Relaxed structures: Pnma TiSi(001) on P63/mmc Mg(0001)

3 cells of TiSi(001) on 8 of Mg(0001), with [100] along [11-20]; the film is strained by +0.0% and −3.3% in the plane and +0.7% along its normal. The learned potential PET-MAD placed the film on the substrate, for up to three pairs of terminations. DFT then relaxed up to 6 Å on each side of the interface, with the rest of the substrate held and the rest of the film rigid, and the same atoms of each slab alone.

The strained slab of Pnma TiSi(001) alone (30 Si and 30 Ti atoms), relaxed in r2SCAN+rVV10:
60
Lattice="6.2835 0 0 0 10.8834 0 0 0 25.6" pbc="T T F"
Si 0.183 1.52 7.192
Si 0.183 5.148 7.192
Si 0.183 8.775 7.192
Ti 1.846 3.334 7.289
Ti 1.846 6.962 7.289
Ti 1.846 10.589 7.289
Si 3.395 1.52 8.169
Si 3.395 5.148 8.169
Si 3.396 8.775 8.169
Ti 5.218 3.334 8.43
Ti 5.218 6.961 8.431
Ti 5.218 10.59 8.431
Ti 1.068 1.52 9.694
Si 2.849 3.334 9.715
Ti 1.068 5.147 9.694
Si 2.849 6.962 9.715
Ti 1.068 8.775 9.694
Si 2.849 10.589 9.715
Si 5.98 3.334 10.846
Si 5.98 6.961 10.846
Si 5.98 10.589 10.846
Ti 4.204 1.52 10.863
Ti 4.204 5.147 10.863
Ti 4.204 8.775 10.863
Ti 2.045 3.333 12.176
Ti 2.045 6.961 12.176
Ti 2.045 10.589 12.176
Si 0.267 1.519 12.261
Si 0.267 5.147 12.261
Si 0.267 8.775 12.261
Si 3.409 1.519 13.338
Si 3.409 5.147 13.338
Si 3.409 8.775 13.338
Ti 5.179 3.338 13.41
Ti 5.179 6.966 13.41
Ti 5.179 10.594 13.41
Ti 1.076 1.521 14.7
Si 2.841 3.334 14.747
Ti 1.076 5.148 14.7
Si 2.841 6.962 14.747
Ti 1.076 8.776 14.7
Si 2.841 10.589 14.747
Si 5.997 3.336 15.846
Si 5.997 6.963 15.846
Si 5.997 10.591 15.846
Ti 4.223 1.52 15.882
Ti 4.223 5.147 15.882
Ti 4.223 8.775 15.882
Ti 2.058 3.335 17.167
Ti 2.058 6.963 17.167
Ti 2.058 10.591 17.167
Si 0.29 1.523 17.397
Si 0.29 5.151 17.397
Si 0.29 8.779 17.397
Ti 5.002 3.337 18.259
Ti 5.002 6.965 18.259
Ti 5.002 10.592 18.259
Si 3.332 1.523 18.359
Si 3.332 5.151 18.359
Si 3.332 8.779 18.359
